Relaxed crystal structures

Mo4Co3 (P6/mmm), relaxed in r2SCAN:
{"group": "P6/mmm", "cell": {"a": 4.731, "c": 4.858}, "sites": [["Mo", "2c", "1/3", "2/3", 0], ["Mo", "2e", 0, 0, 0.2428], ["Co", "3g", 0.5, 0, 0.5]]}

MoCoSi (Pnma), relaxed in r2SCAN:
{"group": "Pnma", "cell": {"a": 6.003, "b": 3.618, "c": 6.88}, "sites": [["Mo", "4c", 0.022, 0.25, 0.6785], ["Co", "4c", 0.1442, 0.25, 0.063], ["Si", "4c", 0.7725, 0.25, 0.1189]]}

MoCoGe (F-43m), relaxed in r2SCAN:
{"group": "F-43m", "cell": {"a": 5.6}, "sites": [["Mo", "4b", 0.5, 0.5, 0.5], ["Co", "4c", 0.25, 0.25, 0.25], ["Ge", "4a", 0, 0, 0]]}

MoCoAl (F-43m), relaxed in r2SCAN:
{"group": "F-43m", "cell": {"a": 5.602}, "sites": [["Mo", "4b", 0.5, 0.5, 0.5], ["Co", "4c", 0.25, 0.25, 0.25], ["Al", "4a", 0, 0, 0]]}

Mo16Co16Ga15 (I-43m), relaxed in r2SCAN:
{"group": "I-43m", "cell": {"a": 11.134}, "sites": [["Mo", "12e", 0.2483, 0, 0], ["Mo", "12d", 0.25, 0.5, 0], ["Mo", "8c", 0.248, 0.248, 0.248], ["Co", "8c", 0.1223, 0.1223, 0.1223], ["Co", "24g", 0.3742, 0.3742, 0.1243], ["Ga", "6b", 0, 0.5, 0.5], ["Ga", "24g", 0.2494, 0.2494, -0.0017]]}

MoCoZn (F-43m), relaxed in r2SCAN:
{"group": "F-43m", "cell": {"a": 5.588}, "sites": [["Mo", "4b", 0.5, 0.5, 0.5], ["Co", "4c", 0.25, 0.25, 0.25], ["Zn", "4a", 0, 0, 0]]}

MoCoSi (P-62m), relaxed in r2SCAN:
{"group": "P-62m", "cell": {"a": 5.955, "c": 3.685}, "sites": [["Mo", "3g", 0.5756, 0, 0.5], ["Co", "3f", 0.2423, 0, 0], ["Si", "2c", "1/3", "2/3", 0], ["Si", "1b", 0, 0, 0.5]]}

Mo16Co15Ga16 (I-43m), relaxed in r2SCAN:
{"group": "I-43m", "cell": {"a": 11.123}, "sites": [["Mo", "8c", 0.1194, 0.1194, 0.1194], ["Mo", "24g", 0.3748, 0.3748, 0.1243], ["Co", "6b", 0, 0.5, 0.5], ["Co", "24g", 0.2491, 0.2491, -0.0007], ["Ga", "8c", 0.3776, 0.3776, 0.3776], ["Ga", "24g", 0.1252, 0.1252, 0.3735]]}

Mo3Co2Si3 (Cmcm), relaxed in r2SCAN:
{"group": "Cmcm", "cell": {"a": 3.555, "b": 9.649, "c": 12.047}, "sites": [["Mo", "8f", 0, 0.4405, 0.1178], ["Mo", "4c", 0, 0.1359, 0.25], ["Co", "8f", 0, 0.7252, 0.0856], ["Si", "8f", 0, 0.1099, 0.0428], ["Si", "4c", 0, 0.8409, 0.25]]}

Mo3Co2Si3 (Pm), relaxed in r2SCAN:
{"group": "Pm", "cell": {"a": 4.734, "b": 7.728, "c": 8.176, "beta": 90.35}, "sites": [["Mo", "1a", 0, 0, 0], ["Mo", "2c", 0.2192, 0.1886, 0.7585], ["Mo", "2c", 0.2596, 0.3157, 0.1003], ["Mo", "2c", 0.729, 0.3168, 0.5906], ["Mo", "2c", 0.7376, 0.1902, 0.2571], ["Co", "1a", 0.4788, 0, 0.4997], ["Co", "1a", 0.5013, 0, 0.9983], ["Co", "1a", 0.9739, 0, 0.5002], ["Co", "1b", 0.019, 0.5, 0.3505], ["Co", "1b", 0.4776, 0.5, 0.8491], ["Co", "1b", 0.9843, 0.5, 0.8499], ["Si", "1a", 0.2638, 0, 0.2514], ["Si", "1a", 0.7179, 0, 0.7319], ["Si", "1b", 0.2238, 0.5, 0.6167], ["Si", "1b", 0.5155, 0.5, 0.3494], ["Si", "1b", 0.778, 0.5, 0.1005], ["Si", "2c", 0.2213, 0.2435, 0.4354], ["Si", "2c", 0.7206, 0.2581, 0.9109]]}

Mo3Co2Si3 (Pm), relaxed in r2SCAN:
{"group": "Pm", "cell": {"a": 9.428, "b": 7.739, "c": 8.181, "beta": 91.09}, "sites": [["Co", "1a", 0, 0, 0], ["Mo", "1a", 0.2484, 0, 0.9979], ["Mo", "1a", 0.5053, 0, -0.003], ["Co", "1a", 0.7542, 0, 0.9997], ["Mo", "2c", 0.124, 0.1889, 0.7526], ["Mo", "2c", 0.6241, 0.1887, 0.7536], ["Mo", "2c", 0.1313, 0.3182, 0.0943], ["Mo", "2c", 0.6353, 0.315, 0.0944], ["Mo", "2c", 0.3714, 0.3172, 0.5862], ["Mo", "2c", 0.8711, 0.3159, 0.5922], ["Mo", "2c", 0.3721, 0.1856, 0.2575], ["Mo", "2c", 0.8736, 0.1912, 0.2565], ["Co", "1a", 0.2474, 0, 0.4919], ["Co", "1a", 0.7497, 0, 0.5006], ["Co", "1a", 0.4975, 0, 0.4961], ["Co", "1a", 0.9952, 0, 0.5032], ["Co", "1b", 0.0125, 0.5, 0.3501], ["Co", "1b", 0.5155, 0.5, 0.3471], ["Co", "1b", 0.2475, 0.5, 0.8452], ["Co", "1b", 0.7512, 0.5, 0.8519], ["Co", "1b", 0.5035, 0.5, 0.846], ["Co", "1b", 1.0006, 0.5, 0.8481], ["Si", "1a", 0.1113, 0, 0.2501], ["Si", "1a", 0.6386, 0, 0.2503], ["Si", "1a", 0.3732, 0, 0.7222], ["Si", "1a", 0.8735, 0, 0.7385], ["Si", "1b", 0.1162, 0.5, 0.6143], ["Si", "1b", 0.6217, 0.5, 0.6153], ["Si", "1b", 0.2616, 0.5, 0.3434], ["Si", "1b", 0.7636, 0.5, 0.3473], ["Si", "1b", 0.3927, 0.5, 0.0973], ["Si", "1b", 0.8908, 0.5, 0.0979], ["Si", "2c", 0.118, 0.244, 0.4318], ["Si", "2c", 0.6188, 0.2435, 0.4327], ["Si", "2c", 0.3759, 0.2637, 0.9012], ["Si", "2c", 0.8775, 0.2493, 0.9208]]}

Mo3Co2Si3 (P63/mcm), relaxed in r2SCAN:
{"group": "P6_3/mcm", "cell": {"a": 7.002, "c": 4.802}, "sites": [["Mo", "6g", 0.2407, 0, 0.25], ["Co", "4d", "1/3", "2/3", 0], ["Si", "6g", 0.5912, 0, 0.25]]}
